Relaxed structures: Rb2Ag2HfS4

In Rb2Ag2HfS4, every Ag atom was replaced by Na, Cu or Au. Each began in the structure of Rb2Ag2HfS4, and the atoms and the lattice relaxed within its symmetry.

Rb2Ag2HfS4 (C222), relaxed in HISS+SOC:
{"group": "C222", "cell": {"a": 6.133, "b": 13.557, "c": 6.103}, "sites": [["Ag", "2a", 0, 0, 0], ["Ag", "2c", 0, 0.5, 0.5], ["Hf", "2b", 0, 0.5, 0], ["Rb", "4k", 0.25, 0.25, 0.264], ["S", "8l", 0.2218, 0.3952, 0.7779]]}

Rb2Na2HfS4 (C222), unstable to distortion according to a learned potential, relaxed in PBEsol:
{"group": "C222", "cell": {"a": 6.509, "b": 13.54, "c": 6.542}, "sites": [["Hf", "2b", 0, 0.5, 0], ["Na", "2a", 0, 0, 0], ["Na", "2c", 0, 0.5, 0.5], ["Rb", "4k", 0.25, 0.25, 0.2317], ["S", "8l", 0.2065, 0.3946, 0.7936]]}

Rb2Na2HfS4 (C222), unstable to distortion according to a learned potential, relaxed in r2SCAN:
{"group": "C222", "cell": {"a": 6.546, "b": 13.683, "c": 6.541}, "sites": [["Hf", "2b", 0, 0.5, 0], ["Na", "2a", 0, 0, 0], ["Na", "2c", 0, 0.5, 0.5], ["Rb", "4k", 0.25, 0.25, 0.2412], ["S", "8l", 0.2072, 0.3962, 0.7924]]}

Rb2Na2HfS4 (C222), unstable to distortion according to a learned potential, relaxed in HISS+SOC:
{"group": "C222", "cell": {"a": 6.574, "b": 13.826, "c": 6.63}, "sites": [["Hf", "2b", 0, 0.5, 0], ["Na", "2a", 0, 0, 0], ["Na", "2c", 0, 0.5, 0.5], ["Rb", "4k", 0.25, 0.25, 0.2245], ["S", "8l", 0.2049, 0.3977, 0.7957]]}

Rb2Cu2HfS4 (C222), relaxed in PBEsol:
{"group": "C222", "cell": {"a": 5.634, "b": 13.215, "c": 5.636}, "sites": [["Cu", "2a", 0, 0, 0], ["Cu", "2c", 0, 0.5, 0.5], ["Hf", "2b", 0, 0.5, 0], ["Rb", "4k", 0.25, 0.25, 0.2614], ["S", "8l", 0.2495, 0.0974, 0.7502]]}

Rb2Cu2HfS4 (C222), relaxed in r2SCAN:
{"group": "C222", "cell": {"a": 5.698, "b": 13.434, "c": 5.7}, "sites": [["Cu", "2a", 0, 0, 0], ["Cu", "2c", 0, 0.5, 0.5], ["Hf", "2b", 0, 0.5, 0], ["Rb", "4k", 0.25, 0.25, 0.263], ["S", "8l", 0.2476, 0.4031, 0.7531]]}

Rb2Cu2HfS4 (C222), relaxed in HISS+SOC:
{"group": "C222", "cell": {"a": 5.751, "b": 13.444, "c": 5.749}, "sites": [["Cu", "2a", 0, 0, 0], ["Cu", "2c", 0, 0.5, 0.5], ["Hf", "2b", 0, 0.5, 0], ["Rb", "4k", 0.25, 0.25, 0.2646], ["S", "8l", 0.2428, 0.4025, 0.7576]]}

Rb2Au2HfS4 (C222), unstable to distortion according to a learned potential, relaxed in PBEsol:
{"group": "C222", "cell": {"a": 5.937, "b": 13.2, "c": 5.926}, "sites": [["Au", "2a", 0, 0, 0], ["Au", "2c", 0, 0.5, 0.5], ["Hf", "2b", 0, 0.5, 0], ["Rb", "4k", 0.25, 0.25, 0.2668], ["S", "8l", 0.2325, 0.393, 0.7682]]}

Rb2Au2HfS4 (C222), unstable to distortion according to a learned potential, relaxed in r2SCAN:
{"group": "C222", "cell": {"a": 6.004, "b": 13.44, "c": 5.989}, "sites": [["Au", "2a", 0, 0, 0], ["Au", "2c", 0, 0.5, 0.5], ["Hf", "2b", 0, 0.5, 0], ["Rb", "4k", 0.25, 0.25, 0.2684], ["S", "8l", 0.2296, 0.3936, 0.7712]]}

Rb2Au2HfS4 (C222), unstable to distortion according to a learned potential, relaxed in HISS+SOC:
{"group": "C222", "cell": {"a": 5.998, "b": 13.478, "c": 5.982}, "sites": [["Au", "2a", 0, 0, 0], ["Au", "2c", 0, 0.5, 0.5], ["Hf", "2b", 0, 0.5, 0], ["Rb", "4k", 0.25, 0.25, 0.2668], ["S", "8l", 0.229, 0.3952, 0.7713]]}

Rb2Au2HfS4 (C222), held on the lattice of Rb2Ag2HfS4, relaxed in HSE06:
{"group": "C222", "cell": {"a": 6.143, "b": 13.627, "c": 6.114}, "sites": [["Au", "2a", 0, 0, 0], ["Au", "2c", 0, 0.5, 0.5], ["Hf", "2b", 0, 0.5, 0], ["Rb", "4k", 0.25, 0.25, 0.2641], ["S", "8l", 0.2258, 0.3969, 0.7741]]}

Rb2Au2HfS4 (C222), held on the lattice of Rb2Ag2HfS4, relaxed in PBEsol:
{"group": "C222", "cell": {"a": 5.991, "b": 13.28, "c": 5.973}, "sites": [["Au", "2a", 0, 0, 0], ["Au", "2c", 0, 0.5, 0.5], ["Hf", "2b", 0, 0.5, 0], ["Rb", "4k", 0.25, 0.25, 0.2658], ["S", "8l", 0.2313, 0.3943, 0.7692]]}

Rb2Au2HfS4 (C222), held on the lattice of Rb2Ag2HfS4, relaxed in r2SCAN:
{"group": "C222", "cell": {"a": 6.089, "b": 13.506, "c": 6.063}, "sites": [["Au", "2a", 0, 0, 0], ["Au", "2c", 0, 0.5, 0.5], ["Hf", "2b", 0, 0.5, 0], ["Rb", "4k", 0.25, 0.25, 0.2676], ["S", "8l", 0.2277, 0.3952, 0.7728]]}

Rb2Au2HfS4 (C222), held on the lattice of Rb2Ag2HfS4, relaxed in HISS+SOC:
{"group": "C222", "cell": {"a": 6.133, "b": 13.556, "c": 6.104}, "sites": [["Au", "2a", 0, 0, 0], ["Au", "2c", 0, 0.5, 0.5], ["Hf", "2b", 0, 0.5, 0], ["Rb", "4k", 0.25, 0.25, 0.2647], ["S", "8l", 0.226, 0.3976, 0.7739]]}
